Relaxed surfaces of NiPdO2 (R-3m)

Miller indices refer to the conventional cell with roughly a = 2.9 Å, c = 17.9 Å. A slab's termination, or an adsorbate's site, needn't be the most stable one. Unless it was free, the lattice is the bulk crystal's, which may come from another functional.

A (01-12) slab (5 Ni, 10 O and 5 Pd atoms, net moment 5.3 μB), relaxed in r2SCAN:
20
Lattice="2.8804 0 0 0 6.1645 0 0 0 24.9532" pbc="T T F"
O 0 0.489 7.162
Ni 1.44 5.559 7.672
Pd 0 2.353 7.768
O 0 4.339 8.125
O 1.44 5.996 9.602
Pd 1.44 1.735 10.113
Ni 0 4.82 10.057
O 1.44 3.641 10.613
O 0 5.318 11.969
Pd 0 1.063 12.477
Ni 1.44 4.146 12.477
O 0 2.974 12.984
O 1.44 4.651 14.34
Pd 1.44 0.392 14.84
Ni 0 3.471 14.896
O 1.44 2.295 15.351
O 0 3.952 16.828
Pd 0 5.939 17.186
Ni 1.44 2.732 17.282
O 0 1.638 17.791
